Relaxed structures: amorphous SiO2/HfO2 with an oxide layer of 50% Ho and 50% Tc

Each slab has the added oxide between SiO2 below and HfO2 above. Learned potentials melted, quenched and relaxed it. DFT then relaxed only its middle, for up to 12 steps.

A slab (Hf24Ho4O116Si24Tc4), relaxed in r2SCAN:
172
Lattice="10.5 0 0 0 10.5 0 0 0 31" pbc="T T F"
O 7.79 6.24 5.41
O 10.41 6.859 5.4
O 4.939 6.402 5.462
O 6.233 4.165 5.635
O 9.533 4.225 5.74
O 2.525 7.428 5.785
O 0.733 9.463 5.771
O 2.498 0.951 5.95
O 7.831 2.153 6.032
Si 6.339 5.727 5.965
Si 9.263 5.832 5.993
O 10.414 1.648 6.057
Si 0.988 7.881 6.121
O 5.089 1.95 6.194
Si 1.001 0.464 6.398
Si 6.422 2.822 6.503
Si 9.294 2.764 6.466
Si 3.802 6.824 6.577
Si 3.625 1.691 6.862
O 2.949 3.075 7.348
O 4.55 7.909 7.542
O 3.467 5.588 7.61
O 6.349 5.993 7.572
O 9.305 6.053 7.617
O 0.857 7.606 7.723
O 0.977 0.293 8.004
O 1.061 4.887 7.96
O 7.126 8.416 8.047
O 3.947 0.714 8.095
O 9.174 3.035 8.09
O 6.599 3.22 8.09
Si 2.572 4.368 8.223
Si 5.906 7.375 8.277
Si 0.24 6.236 8.353
O 9.079 9.995 8.735
O 6.504 0.295 8.84
Si 7.905 3.385 9.067
Si 7.565 9.588 9.066
Si 0.05 0.079 9.331
Si 4.956 0.42 9.287
O 3.001 3.911 9.682
O 7.461 4.787 9.799
O 5.817 6.945 9.831
O 0.289 6.305 9.947
O 10.467 1.448 10.206
O 4.638 1.652 10.268
O 8.15 2.436 10.348
O 4.828 9.586 10.283
O 0.735 9.59 10.431
Si 6.382 5.65 10.703
O 7.362 9.309 10.719
O 10.345 3.95 10.982
Si 9.603 2.503 11.084
O 4.976 4.88 11.148
Si 3.491 4.237 11.189
Si 0.603 5.351 11.241
O 2.184 5.147 11.621
Si 5.852 9.585 11.582
Si 3.983 1.355 11.72
O 2.71 0.35 11.801
O 7.218 6.211 11.933
Si 1.396 9.849 11.944
O 3.567 2.88 12.146
O 5.294 0.496 12.392
O 10.474 6.329 12.388
O 1.798 8.335 12.431
Ho 8.288 7.932 12.498
O 9.301 2.196 12.628
O 6.167 8.679 12.84
O 0.358 10.423 13.001
Si 1.017 7.224 13.361
O 8.412 9.713 13.573
O 0.387 3.537 14.049
O 7.531 1.916 14.099
O 1.973 6.258 14.154
O 10.348 7.987 14.21
Tc 9.323 2.805 14.421
Ho 6.623 10.412 14.594
Hf 9.973 9.875 14.785
O 1.836 10.191 15.044
O 8.544 4.116 15.086
O 2.736 2.414 15.235
O 6.873 1.948 15.338
O 9.825 1.476 15.54
Ho 1.743 4.631 15.497
O 4.464 0.125 15.603
Tc 2.879 0.804 15.834
O 8.144 9.689 16
O 3.627 4.637 16.887
O 1.322 6.393 16.867
O 0.104 9.069 16.889
O 0.308 3.897 16.97
O 4.815 2.226 17.326
O 2.267 0.778 17.422
O 6.454 4.438 17.378
O 6.663 7.72 17.525
O 3.766 7.913 17.467
Hf 1.769 8.143 17.748
Hf 8.752 8.972 17.716
Tc 4.852 3.835 17.791
O 9.106 6.83 17.805
Hf 0.173 5.456 18.262
Si 5.18 7.803 18.254
Ho 10 2.329 18.388
Hf 7.48 5.93 18.448
O 8.958 0.316 18.594
O 8.822 4.259 18.819
O 5.357 6.318 19.061
O 1.187 7.047 19.301
O 5.197 9.013 19.301
O 3.947 0.896 19.452
O 4.562 3.904 19.51
O 1.098 4.218 19.457
O 1.662 9.455 19.558
O 8.219 8.701 19.78
O 0.98 1.696 19.884
Tc 2.546 0.626 20.252
O 8.063 5.985 20.342
O 8.498 2.164 20.408
Hf 8.396 0.167 20.596
Hf 4.769 5.641 21.031
Hf 8.304 4.003 21.057
O 3.461 7.299 21.09
Hf 1.508 8.091 21.106
Hf 1.498 3.442 21.212
Hf 4.953 8.856 21.235
O 6.111 7.256 21.507
O 10.228 7.288 21.543
Hf 8.324 7.652 21.455
O 2.698 1.858 21.619
O 2.998 9.789 21.631
O 6.66 10.013 21.625
O 10.114 4.349 21.714
O 6.414 4.559 21.663
O 3.032 4.713 21.656
O 9.855 10.017 21.65
O 1.274 3.399 23.334
O 4.772 3.398 23.334
O 8.273 3.398 23.336
O 1.271 8.648 23.336
O 4.774 8.648 23.338
O 8.273 8.649 23.338
O 1.274 0.674 23.53
O 4.776 0.673 23.53
O 8.273 0.672 23.535
O 1.277 5.924 23.528
O 4.773 5.923 23.531
O 8.274 5.922 23.534
Hf 3.024 4.809 23.819
Hf 6.523 4.81 23.819
Hf 10.025 4.81 23.819
Hf 3.024 10.06 23.819
Hf 6.524 10.059 23.824
Hf 10.024 10.059 23.822
Hf 1.275 2.146 24.918
Hf 4.775 2.144 24.918
Hf 8.274 2.145 24.919
Hf 1.276 7.394 24.918
Hf 4.774 7.394 24.92
Hf 8.275 7.394 24.92
O 3.025 0.997 25.344
O 6.523 0.997 25.349
O 10.025 0.997 25.345
O 3.024 3.437 25.291
O 6.52 3.436 25.29
O 10.025 3.436 25.289
O 3.025 6.247 25.347
O 6.522 6.247 25.344
O 10.027 6.244 25.344
O 3.02 8.688 25.29
O 6.523 8.687 25.295
O 10.024 8.684 25.293

A slab (Hf24Ho4O116Si24Tc4), relaxed in r2SCAN:
172
Lattice="10.5 0 0 0 10.5 0 0 0 31" pbc="T T F"
O 7.074 5.351 5.386
O 8.519 3.264 5.457
O 4.987 6.878 5.546
O 9.658 9.838 5.577
O 0.181 1.954 5.725
O 0.359 4.674 5.737
O 10.15 7.222 5.748
O 5.812 2.971 5.824
O 2.232 6.563 5.816
O 7.643 7.976 5.826
O 3.707 4.437 5.861
Si 6.57 6.749 6.036
Si 9.993 3.36 6.148
Si 7.146 3.866 6.054
Si 3.713 6.039 6.208
Si 0.732 6.16 6.317
Si 9.18 8.419 6.253
Si 0.029 0.477 6.377
O 3.584 1.677 6.469
Si 4.358 3.107 6.558
O 1.559 10.446 6.585
Si 2.772 0.63 7.427
O 6.54 6.491 7.625
O 7.267 3.893 7.679
O 9.779 0.637 7.821
O 9.819 3.483 7.76
O 3.912 6.239 7.812
O 0.684 6.24 7.947
O 9.44 8.628 7.872
O 3.672 9.899 8.029
O 4.418 3.445 8.128
Si 8.556 4.02 8.634
Si 5.299 6.483 8.636
O 2.139 1.494 8.655
Si 9.726 9.904 8.898
O 8.817 5.601 8.957
O 5.261 7.995 9.206
Si 10.219 6.325 9.279
Si 4.209 9.19 9.399
Si 4.537 3.881 9.681
O 5.436 5.256 9.706
O 0.629 10.153 9.742
O 8.483 9.915 9.925
O 8.505 3.11 10.003
Si 1.408 1.064 10.053
O 9.69 7.654 10.066
O 3.017 8.556 10.301
O 5.015 10.33 10.277
O 5.06 2.503 10.396
O 0.533 5.579 10.458
O 0.387 2.172 10.618
O 3.207 4.217 10.58
Si 8.617 8.582 10.884
Si 4.415 1.177 11.039
O 2.746 0.998 11.067
Si 9.475 2.691 11.268
O 7.22 8.162 11.463
Si 3.047 7.983 11.839
O 3.493 6.456 11.891
Si 0.186 5.29 12.026
O 9.658 4.064 12.111
Si 3.069 4.911 12.067
O 9.635 9.08 12.071
O 8.927 1.599 12.367
O 1.587 8.221 12.469
O 4.826 0.952 12.57
Ho 6.094 9.557 12.633
O 1.583 4.842 12.66
O 4.019 8.897 12.725
O 10.081 6.573 12.81
O 0.748 0.414 12.901
Si 0.075 8.121 13.025
O 6.684 4.855 13.112
O 3.932 4.133 13.183
Ho 2.797 0.317 13.535
Tc 9.592 0.339 13.651
O 7.93 10.146 13.698
O 10.273 8.942 14.407
O 2.983 2.08 14.607
Si 3.659 3.516 14.703
Tc 6.773 4.207 14.652
O 8.176 3.316 14.794
O 5.729 9.048 14.884
O 9.843 1.163 15.045
O 5.331 3.228 15.077
O 1.675 6.869 15.229
O 3.022 9.487 15.398
O 3.037 4.501 15.789
O 6.808 5.547 15.768
O 9.451 6.619 15.764
Tc 4.434 8.641 15.942
O 4.238 6.944 16.033
Tc 0.456 7.011 16.398
O 0.594 8.553 17.167
O 4.833 9.181 17.513
Hf 3.11 5.518 17.63
O 0.934 5.896 17.614
O 4.861 4.641 17.829
O 7.999 3.995 17.905
Hf 6.688 5.343 17.953
O 3.381 7.15 18.769
O 6.624 7.055 19.156
O 2.623 4.65 19.325
O 2.726 2.001 19.54
O 6.515 1.964 19.498
O 9.937 1.972 19.546
O 9.663 7.193 19.514
Ho 0.999 8.553 19.637
O 2.972 9.679 19.587
O 9.674 9.759 19.56
Ho 4.657 3.115 19.712
O 9.989 4.454 19.731
O 6.388 9.612 19.652
Hf 8.233 3.164 19.828
O 6.471 4.526 19.798
Hf 4.634 8.561 19.793
Hf 1.077 3.096 20.014
Hf 8.146 8.471 19.974
Hf 2.857 0.58 21.099
Hf 6.402 0.637 21.074
Hf 9.869 0.575 21.108
Hf 2.903 5.781 21.128
Hf 9.898 5.879 21.059
O 1.258 6.94 21.073
O 4.624 6.988 21.112
Hf 6.407 5.889 21.203
O 4.635 1.637 21.316
O 8.154 1.719 21.38
O 8.059 7.027 21.441
O 1.099 1.739 21.488
O 4.54 4.475 21.544
O 4.614 9.623 21.543
O 1.092 9.719 21.515
O 1.274 4.449 21.596
O 8.177 4.478 21.569
O 8.13 9.692 21.608
O 2.88 0.346 23.226
O 6.385 0.342 23.226
O 9.883 0.345 23.229
O 2.879 5.596 23.228
O 6.385 5.593 23.223
O 9.886 5.594 23.223
O 2.883 3.067 23.423
O 6.383 3.065 23.416
O 9.884 3.066 23.425
O 2.882 8.318 23.425
O 6.384 8.314 23.419
O 9.882 8.317 23.42
Hf 1.134 4.182 23.712
Hf 4.633 4.181 23.707
Hf 8.134 4.18 23.706
Hf 1.131 9.432 23.712
Hf 4.634 9.43 23.709
Hf 8.133 9.432 23.71
Hf 2.883 1.594 24.812
Hf 6.383 1.595 24.809
Hf 9.882 1.594 24.816
Hf 2.882 6.845 24.813
Hf 6.384 6.843 24.809
Hf 9.882 6.843 24.809
O 1.133 0.3 25.187
O 4.632 0.298 25.181
O 8.133 0.299 25.186
O 1.133 2.742 25.239
O 4.634 2.74 25.234
O 8.129 2.742 25.236
O 1.131 5.549 25.186
O 4.635 5.547 25.182
O 8.134 5.549 25.179
O 1.13 7.992 25.237
O 4.634 7.989 25.236
O 8.132 7.991 25.236

A slab (Hf24Ho4O116Si24Tc4), relaxed in r2SCAN:
172
Lattice="10.5 0 0 0 10.5 0 0 0 31" pbc="T T F"
O 1.726 0.815 5.349
O 8.563 4.352 5.402
O 4.494 1.259 5.547
O 8.873 7.211 5.482
O 9.904 9.843 5.47
O 7.326 1.817 5.673
O 9.898 2.016 5.707
O 2.766 3.223 5.73
Si 0.227 0.651 6.011
Si 2.967 1.622 6.041
O 5.592 3.574 5.954
O 6.58 5.995 6.011
Si 8.563 2.838 6.088
Si 8.208 5.837 6.058
Si 5.797 2.002 6.215
O 1.761 5.754 6.234
Si 9.53 8.482 6.297
Si 2.728 4.519 6.683
Si 5.654 4.928 6.819
O 4.114 5.325 6.945
O 0.451 7.987 6.851
Si 1.43 6.865 7.386
O 8.553 8.902 7.511
O 0.432 0.506 7.626
O 2.876 1.287 7.635
O 8.64 5.703 7.629
O 8.455 3.114 7.702
O 5.712 1.647 7.786
O 4.426 9.684 7.875
O 2.737 7.598 8.016
O 2.188 3.916 8.099
O 6.353 4.644 8.265
Si 7.969 4.474 8.476
Si 5.338 0.31 8.63
Si 1.719 0.686 8.61
O 0.811 6.047 8.637
Si 3.42 8.791 8.786
O 6.681 10.021 8.928
Si 8.082 9.222 9.008
Si 1.654 4.846 9.334
O 2.211 9.78 9.252
O 7.842 7.844 9.841
O 9.16 10.108 9.839
O 1.383 1.571 9.928
O 4.594 0.702 10.024
O 8.349 4.478 10.01
O 4.264 8.161 9.998
O 0.605 4.108 10.306
O 2.886 5.362 10.251
Si 1.347 1.339 11.531
Si 7.666 7.719 11.456
Si 9.159 10.328 11.456
Si 4.363 0.564 11.623
Si 8.154 4.631 11.608
Si 4.566 8.1 11.581
O 8.135 1.039 11.785
O 0.196 0.242 11.886
Si 0.532 4.162 11.92
Si 3.077 5.442 11.883
O 7.923 6.198 11.928
O 6.137 7.974 11.864
O 7.079 3.511 12.044
O 2.897 1.173 12.064
O 8.639 8.895 12.087
O 3.706 6.902 12.233
O 4.196 9.558 12.17
O 5.533 1.388 12.341
O 1.066 2.692 12.425
O 9.525 4.296 12.399
O 3.839 4.199 12.493
O 1.516 5.314 12.487
Si 7.051 1.967 12.596
Ho 3.103 2.949 14.036
O 7.394 1.914 14.137
O 5.033 2.465 14.928
O 2.569 0.903 15.149
O 3.395 4.801 15.434
O 1.416 3.336 15.464
Tc 6.424 1.96 15.875
O 6.799 0.268 15.979
O 7.649 3.155 16.343
O 7.474 6.474 16.277
Tc 2.024 4.656 16.501
O 1.319 6.247 16.507
Tc 2.658 0.139 16.704
O 4.174 9.84 16.849
O 1.431 9.495 16.889
O 5.538 1.915 17.389
O 0.172 4.172 17.478
Hf 9.018 3.16 17.95
Tc 6.921 6.64 17.857
O 5.935 8.087 17.931
O 2.579 1.283 17.983
O 2.769 4.384 18.022
O 5.809 5.385 18.02
Ho 6.09 10.337 18.167
Ho 10.289 6.254 18.279
O 8.173 1.326 18.365
O 8.53 7.676 18.394
O 8.353 4.971 18.451
O 1.508 6.386 19.819
O 4.449 10.219 19.753
O 9.535 3.031 19.934
O 4.266 2.962 20.069
O 4.176 6.356 20.071
O 6.968 6.493 20.128
O 7.024 9.938 20.083
O 1.797 10.089 20.132
O 1.762 2.948 20.154
Ho 3.059 8.245 20.203
O 9.507 9.937 20.164
O 7.075 3.008 20.292
O 9.495 6.418 20.306
Hf 8.35 1.184 20.419
Hf 3.038 1.266 20.389
Hf 3.101 4.65 20.354
Hf 8.387 8.234 20.504
Hf 8.247 4.729 20.614
Hf 5.549 6.485 21.627
Hf 0.458 9.975 21.632
Hf 5.648 9.996 21.643
Hf 0.447 2.973 21.652
Hf 5.605 2.952 21.655
Hf 0.494 6.473 21.684
O 4.557 8.301 21.745
O 9.826 1.28 21.826
O 4.486 1.184 21.875
O 4.496 4.688 21.89
O 9.828 8.216 21.939
O 9.78 4.641 21.954
O 1.847 4.786 22.033
O 1.822 8.15 22.031
O 1.838 1.246 22.107
O 7.052 1.15 22.075
O 7.068 8.244 22.091
O 6.982 4.808 22.152
O 0.667 2.975 23.766
O 5.917 2.975 23.772
O 0.665 6.477 23.767
O 5.915 6.478 23.772
O 0.665 9.975 23.767
O 5.914 9.976 23.773
O 3.196 2.976 23.965
O 8.444 2.977 23.969
O 3.194 6.476 23.966
O 8.442 6.479 23.97
O 3.193 9.976 23.966
O 8.442 9.977 23.97
Hf 2.082 1.226 24.25
Hf 7.331 1.227 24.258
Hf 2.083 4.724 24.251
Hf 7.333 4.727 24.256
Hf 2.081 8.226 24.251
Hf 7.329 8.227 24.259
Hf 4.668 2.975 25.356
Hf 9.92 2.976 25.354
Hf 4.665 6.475 25.356
Hf 9.918 6.477 25.354
Hf 4.665 9.976 25.357
Hf 9.918 9.976 25.354
O 0.713 1.227 25.721
O 5.962 1.226 25.729
O 0.714 4.724 25.721
O 5.962 4.725 25.726
O 0.713 8.227 25.724
O 5.961 8.226 25.731
O 3.521 1.227 25.779
O 8.773 1.227 25.782
O 3.522 4.726 25.78
O 8.774 4.729 25.781
O 3.52 8.226 25.778
O 8.773 8.228 25.783

A slab (Hf24Ho4O116Si24Tc4), relaxed in r2SCAN:
172
Lattice="10.5 0 0 0 10.5 0 0 0 31" pbc="T T F"
O 9.453 1.031 5.494
O 2.692 1.472 5.506
O 0.976 9.902 5.486
O 3.265 4.152 5.728
O 9.105 8.671 5.692
O 3.424 9.337 5.679
O 4.354 6.725 5.752
O 8.498 3.562 5.875
Si 9.963 10.041 6.005
O 0.69 3.065 6.124
Si 2.359 10.477 6.101
O 5.934 4.643 6.163
O 8.193 6.123 6.219
Si 9.647 2.476 6.288
Si 2.338 2.895 6.256
Si 4.397 5.188 6.367
Si 4.208 8.184 6.499
Si 7.524 4.675 6.603
Si 8.807 7.499 6.825
O 5.645 8.907 6.777
O 9.979 10.101 7.627
O 2.252 0.192 7.733
O 10.143 7.243 7.688
O 2.799 2.696 7.813
O 9.347 2.107 7.851
O 3.961 5.355 7.935
O 3.351 7.867 7.852
O 7.769 8.031 7.932
O 7.481 0.161 7.979
Si 6.704 9.219 7.962
O 7.533 4.379 8.19
Si 9.003 0.622 8.409
Si 2.952 1.328 8.677
Si 3.072 6.487 8.687
O 1.5 6.109 8.82
O 4.458 0.77 8.941
Si 0.063 6.739 9.159
O 5.888 9.051 9.322
O 6.931 2.166 9.518
O 9.363 5.722 9.529
Si 7.814 5.298 9.595
Si 4.914 10.122 9.991
O 8.976 0.66 10.058
O 9.869 3.117 10.142
O 2.312 1.421 10.162
O 6.851 6.466 10.157
O 3.616 6.673 10.175
O 0.296 7.738 10.389
Tc 8.155 2.413 10.603
O 3.642 9.347 10.579
O 7.701 4.227 10.862
O 5.803 0.265 11.162
Si 3.687 7.859 11.269
Si 0.013 3.364 11.642
Si 2.591 1.939 11.677
Si 6.684 7.17 11.707
O 1.602 3.23 11.757
O 4.186 2.22 11.914
Si 0.736 8.155 11.923
O 7.66 8.426 11.889
O 5.122 7.657 11.964
O 2.335 7.866 12.144
O 0.192 9.626 12.144
O 6.945 2.224 12.216
O 10.083 4.82 12.205
Si 5.527 1.359 12.305
O 9.409 2.363 12.356
Ho 8.723 10.19 12.45
O 6.969 5.986 12.765
O 2.118 0.987 12.89
O 0.036 7.204 13.043
Ho 7.986 4.268 13.267
Si 0.104 5.691 13.569
O 5.494 0.595 13.698
O 1.389 5.064 14.218
O 8.799 0.156 14.491
Si 1.713 1.1 14.458
O 9.394 5.262 14.585
O 0.507 2.114 14.845
O 0.989 10.212 15.024
O 7.811 3.1 15.199
O 3.173 9.094 15.259
Hf 4.559 0.127 15.419
O 2.993 1.326 15.381
Hf 9.847 0.697 16.009
Ho 0.466 4.118 15.985
O 5.428 1.991 16.098
O 1.326 7.38 16.23
Tc 1.786 8.967 16.409
Tc 7.065 2.262 16.53
O 2.388 4.232 16.722
O 7.819 0.749 16.84
O 5.236 9.84 16.998
O 9.979 2.386 17.28
O 0.178 9.725 17.253
O 10.372 5.717 17.695
O 7.667 5.852 17.674
O 2.709 9.18 17.807
O 7.048 3.212 17.899
Si 2.794 3.843 18.186
O 3.906 2.682 18.291
Tc 8.995 6.026 18.668
O 8.951 7.798 18.994
O 1.445 3.517 19.135
Ho 5.102 9.464 19.113
O 3.32 5.054 19.18
O 9.046 0.629 19.293
O 9.003 4.218 19.308
O 6.372 0.842 19.42
Hf 10.141 2.361 19.369
O 1.037 0.767 19.485
O 6.285 7.59 19.477
O 0.988 7.871 19.453
Hf 10.406 9.524 19.624
O 5.925 4.266 19.836
Hf 5.011 2.275 19.898
O 3.784 7.893 19.942
Hf 4.901 6.121 20.082
O 3.902 0.454 20.156
O 8.601 6.049 20.632
Hf 7.703 0.68 20.924
O 8.768 2.476 20.991
Hf 7.587 4.181 20.987
Hf 2.216 4.34 21.013
Hf 2.151 7.585 21.007
Hf 7.571 7.845 21.003
Hf 2.259 0.979 21.058
O 8.944 9.391 21.085
O 3.493 2.738 21.165
O 1.269 9.541 21.425
O 6.358 9.509 21.442
O 6.335 2.416 21.539
O 0.943 2.598 21.473
O 0.977 5.928 21.477
O 3.531 5.902 21.511
O 6.318 6.083 21.582
O 2.216 0.762 23.147
O 7.467 0.761 23.149
O 2.216 4.255 23.145
O 7.465 4.258 23.15
O 2.214 7.761 23.142
O 7.463 7.759 23.148
O 4.938 0.757 23.337
O 10.188 0.764 23.343
O 4.937 4.253 23.342
O 10.186 4.26 23.341
O 4.936 7.755 23.339
O 10.186 7.761 23.343
Hf 0.805 2.512 23.631
Hf 6.056 2.506 23.63
Hf 0.8 6.01 23.627
Hf 6.051 6.005 23.631
Hf 0.802 9.512 23.629
Hf 6.053 9.507 23.63
Hf 3.47 0.755 24.73
Hf 8.719 0.761 24.734
Hf 3.467 4.253 24.731
Hf 8.718 4.258 24.734
Hf 3.465 7.755 24.728
Hf 8.715 7.758 24.733
O 2.175 2.51 25.106
O 7.424 2.509 25.107
O 2.171 6.01 25.098
O 7.42 6.012 25.105
O 2.172 9.507 25.102
O 7.421 9.509 25.105
O 4.617 2.502 25.156
O 9.867 2.512 25.16
O 4.612 6.004 25.154
O 9.863 6.008 25.156
O 4.614 9.506 25.152
O 9.863 9.511 25.154

A slab (Hf24Ho4O116Si24Tc4), relaxed in r2SCAN:
172
Lattice="10.5 0 0 0 10.5 0 0 0 31" pbc="T T F"
O 9.097 1.572 5.353
O 8.231 4.339 5.442
O 7.171 6.848 5.443
O 8.261 9.441 5.499
O 0.413 10.182 5.742
Si 9.341 0.075 6.004
Si 8.939 3.014 6.145
O 5.529 4.785 6.114
Si 7.1 5.345 6.124
Si 7.196 8.347 6.131
O 5.653 8.899 6.149
O 3.192 10.084 6.094
O 5.599 0.946 6.328
O 2.897 3.779 6.566
O 10.487 3.394 6.656
Si 4.717 10.113 6.714
Si 1.708 10.411 6.726
O 1.726 1.472 7.165
O 7.702 2.66 7.169
Si 1.526 3.075 7.23
Si 4.393 4.19 7.172
Si 6.295 1.896 7.466
O 9.164 0.213 7.622
O 7.541 5.536 7.683
O 7.702 8.119 7.661
O 5.116 2.912 7.868
O 1.435 9.415 7.982
O 4.487 10.1 8.323
O 4.138 5.215 8.405
Si 7.386 6.855 8.627
O 6.744 0.899 8.657
O 1.603 3.578 8.763
Si 8.28 0.438 8.943
O 5.848 6.997 9.126
O 8.971 1.771 9.542
Si 1.577 9.135 9.579
Si 4.865 5.852 9.7
O 8.422 6.9 9.855
O 1.306 7.544 9.864
Si 4.46 9.976 9.924
O 8.188 9.839 10.115
O 3.048 9.282 10.2
Si 1.144 3.676 10.313
O 0.691 10.271 10.368
O 5.685 9.069 10.458
O 10.048 3.789 10.626
O 5.749 4.788 10.553
O 3.76 6.588 10.592
O 4.527 0.804 10.834
Si 9.029 2.567 10.926
O 1.739 5.048 10.903
Si 2.183 6.61 10.901
O 1.606 2.265 11.014
Si 7.024 9.503 11.219
Si 0.843 0.927 11.536
O 7.613 3.105 11.453
Si 8.461 6.974 11.479
Si 6.756 4.459 11.79
O 9.762 1.455 11.931
O 7.82 5.633 12.017
O 9.948 7.159 12.025
O 7.676 8.284 12.055
O 6.663 0.199 12.248
Si 5.019 0.614 12.413
O 1.98 7.244 12.389
O 1.225 0.266 12.928
O 4.88 2.092 13.006
O 5.983 4.355 13.182
Si 0.555 7.237 13.188
O 4.236 10.008 13.223
Ho 9.7 10.286 13.742
Si 5.624 3.051 14.071
O 0.493 5.864 14.063
O 0.468 8.531 14.116
Ho 2.661 9.459 14.573
O 1.649 3.508 14.725
O 3.297 5.877 14.713
O 6.885 2.267 14.76
O 8.161 6.569 15.067
Tc 1.825 5.22 15.178
O 10.164 0.706 15.396
O 4.823 3.324 15.429
O 5.929 8.067 15.645
O 2.393 0.52 15.856
Hf 1.132 2.072 16.123
Tc 7.388 7.486 16.269
O 3.013 8.226 16.417
Tc 6.002 2.082 16.544
O 4.808 0.892 16.631
O 8.417 8.87 16.605
O 1.364 5.5 16.754
O 7.43 1.206 16.942
Ho 9.47 0.259 17.538
O 10.222 2.309 17.456
O 4.261 6.185 17.523
O 2.343 2.434 17.597
O 7.067 6.512 17.66
O 5.808 3.151 17.855
Tc 3.564 7.633 18.048
O 1.03 10.051 18.024
Hf 2.921 0.567 18.05
O 4.272 9.425 18.226
O 2.083 7.345 18.887
O 4.414 1.212 19.423
O 9.66 0.718 19.614
Ho 0.534 2.83 19.563
O 4.691 7.597 19.574
O 7.199 4.381 19.712
O 1.912 4.57 19.671
O 9.851 4.711 19.653
O 1.904 0.954 19.791
O 6.908 0.991 19.83
Hf 6.207 6.174 19.814
O 7.191 8.132 19.768
O 10.193 8.008 19.869
Hf 5.735 9.74 20.047
Hf 5.755 2.823 20.161
O 4.748 4.823 20.233
Hf 0.608 6.164 20.199
Hf 0.557 9.825 20.204
Hf 8.384 0.992 21.288
O 9.552 2.689 21.273
Hf 3.033 4.39 21.31
Hf 8.549 4.439 21.262
Hf 8.532 8.047 21.328
Hf 3.196 0.976 21.36
O 4.441 9.923 21.393
O 4.358 2.699 21.553
O 9.572 6.246 21.607
O 6.997 6.267 21.639
O 9.567 9.787 21.624
O 1.826 2.767 21.715
O 7.054 2.758 21.747
O 1.85 6.075 21.75
O 7.06 9.732 21.739
O 1.757 9.917 21.765
O 2.972 1.001 23.413
O 8.224 1.008 23.42
O 2.974 4.505 23.414
O 8.224 4.499 23.42
O 2.974 8.003 23.418
O 8.223 8.003 23.419
O 0.445 1.002 23.608
O 5.696 1.004 23.609
O 0.446 4.504 23.611
O 5.696 4.502 23.612
O 0.445 8.003 23.612
O 5.697 8.002 23.613
Hf 1.56 2.753 23.895
Hf 6.814 2.753 23.905
Hf 1.562 6.254 23.9
Hf 6.811 6.252 23.902
Hf 1.561 9.753 23.899
Hf 6.811 9.754 23.9
Hf 4.224 1.001 24.998
Hf 9.477 1.002 25.003
Hf 4.224 4.501 25.001
Hf 9.477 4.502 25.004
Hf 4.225 8.001 25.002
Hf 9.476 8.002 25.003
O 0.125 2.752 25.424
O 2.93 2.754 25.368
O 5.372 2.75 25.427
O 8.181 2.756 25.382
O 0.123 6.253 25.426
O 2.93 6.253 25.375
O 5.372 6.251 25.427
O 8.181 6.254 25.375
O 0.123 9.753 25.426
O 2.93 9.757 25.373
O 5.371 9.752 25.424
O 8.181 9.756 25.373
